Relaxed crystal structures

AlTeI (P21/c), relaxed in r2SCAN:
{"group": "P2_1/c", "cell": {"a": 8.582, "b": 7.375, "c": 8.041, "beta": 116.54}, "sites": [["Al", "4e", 0.0603, 0.1919, 0.4151], ["Te", "4e", 0.1414, 0.6574, 0.9111], ["I", "4e", 0.3409, 0.1447, 0.1066]]}

AlTeI (Pnnm), relaxed in r2SCAN:
{"group": "Pnnm", "cell": {"a": 6.108, "b": 18.502, "c": 4.189}, "sites": [["Al", "4g", 0.4442, 0.3059, 0], ["Te", "4g", 0.2148, 0.1843, 0], ["I", "4g", 0.2239, 0.4196, 0]]}

SrCaAl4O8 (P21), relaxed in r2SCAN:
{"group": "P2_1", "cell": {"a": 8.206, "b": 8.731, "c": 5.138, "beta": 93.98}, "sites": [["Sr", "2a", 0.4913, 0, 0.2511], ["Ca", "2a", 0.0318, 0.9871, 0.2062], ["Al", "2a", 0.1837, 0.8306, 0.7068], ["Al", "2a", 0.8004, 0.8384, 0.7283], ["Al", "2a", 0.7185, 0.6677, 0.219], ["Al", "2a", 0.6808, 0.1688, 0.8081], ["O", "2a", 0.2569, 0.1665, 0.4368], ["O", "2a", 0.7318, 0.3139, 0.5942], ["O", "2a", 0.3397, 0.4866, 0.3302], ["O", "2a", 0.2559, 0.9827, 0.9088], ["O", "2a", 0.1576, 0.2979, 0.9366], ["O", "2a", 0.1957, 0.6609, 0.8942], ["O", "2a", 0.4825, 0.2193, 0.8921], ["O", "2a", 0.9864, 0.8973, 0.618]]}

AlI3 (C2/m), relaxed in r2SCAN:
{"group": "C2/m", "cell": {"a": 7.541, "b": 13.334, "c": 7.554, "beta": 103.41}, "sites": [["Al", "4i", 0.15, 0, 0.8491], ["I", "4i", 0.2115, 0, 0.2103], ["I", "8j", 0.2603, 0.1585, 0.7396]]}
